Relaxed point defects in Nb5Si3 (P63/mcm)

Each is one defect in a periodic cell, named by the atoms that it adds and removes. Nearby atoms may have rearranged, and its site needn't be the most stable one. Unless it was free, the lattice is the bulk crystal's, which may come from another functional.

One interstitial N atom (NNb30Si18), relaxed in PBEsol with the lattice free:
49
Lattice="3.7505 -6.4961 -5.2283 -7.5011 0 -5.2283 3.7505 6.4961 -5.2283" pbc="T T T"
Nb -0.925 -1.607 -14.354
Nb 1.852 -0.004 -14.354
Nb -0.925 1.599 -14.354
Si -1.478 -2.565 -11.757
Si 2.958 -0.004 -11.757
Si -1.478 2.558 -11.757
Nb 0.935 -1.622 -11.746
Nb -1.867 -0.004 -11.746
Nb 0.935 1.614 -11.746
Nb 0.001 -4.311 -10.452
Nb -3.729 -2.157 -10.452
Nb 3.731 -2.157 -10.452
Nb -3.729 2.15 -10.452
Nb 3.731 2.15 -10.452
Nb 0.001 4.303 -10.452
Nb -0.933 -1.622 -9.157
Nb 1.869 -0.004 -9.157
Nb -0.933 1.614 -9.157
Si -2.27 -3.937 -9.12
Si 1.48 -2.565 -9.146
Si -2.957 -0.004 -9.146
Si 4.542 -0.004 -9.12
Si 1.48 2.558 -9.146
Si -2.27 3.929 -9.12
Nb 0.023 -4.347 -7.837
Nb -3.772 -2.156 -7.837
Nb 3.751 -2.195 -7.837
Nb -3.772 2.149 -7.837
Nb 3.751 2.187 -7.837
Nb 0.023 4.34 -7.837
Si -1.479 -2.567 -6.554
Si 2.961 -0.004 -6.554
Si -1.479 2.559 -6.554
Si 2.251 -3.901 -6.457
Nb 0.926 -1.607 -6.549
Si -4.5 -0.004 -6.457
Nb -1.85 -0.004 -6.549
Nb 0.926 1.599 -6.549
Si 2.251 3.894 -6.457
Si 1.501 -2.602 -3.989
Si -3 -0.004 -3.989
Si 1.501 2.595 -3.989
Nb -0.897 -1.559 -3.875
Nb 1.797 -0.004 -3.875
Nb -0.897 1.552 -3.875
N 0.001 -0.004 -2.609
Nb 0.899 -1.559 -1.343
Nb -1.795 -0.004 -1.343
Nb 0.899 1.552 -1.343
